Relaxed surfaces of GeZnO3 (C2/m)

Miller indices refer to the conventional cell with roughly a = 12.7 Å, b = 3.1 Å, c = 5.8 Å, beta = 102.0°. A slab's termination, or an adsorbate's site, needn't be the most stable one. Unless it was free, the lattice is the bulk crystal's, which may come from another functional.

A (100) slab (4 Ge, 12 O and 4 Zn atoms), relaxed in PBEsol:
20
Lattice="3.0301 0 0 0 5.7814 0 0 0 26.2083" pbc="T T F"
O 0 2.864 6.908
Ge 1.515 3.016 7.846
O 1.515 4.626 8.562
Zn 0 0.091 8.884
O 1.515 1.569 8.91
O 0 0.324 10.955
Zn 1.515 1.819 10.994
O 0 3.121 11.1
Ge 0 4.64 11.935
O 1.515 4.709 12.932
O 1.515 1.732 13.276
Ge 0 1.8 14.273
O 0 3.319 15.108
Zn 1.515 4.621 15.215
O 0 0.335 15.254
Zn 0 0.569 17.324
O 1.515 4.872 17.298
O 1.515 1.814 17.646
Ge 1.515 3.425 18.363
O 0 3.576 19.3
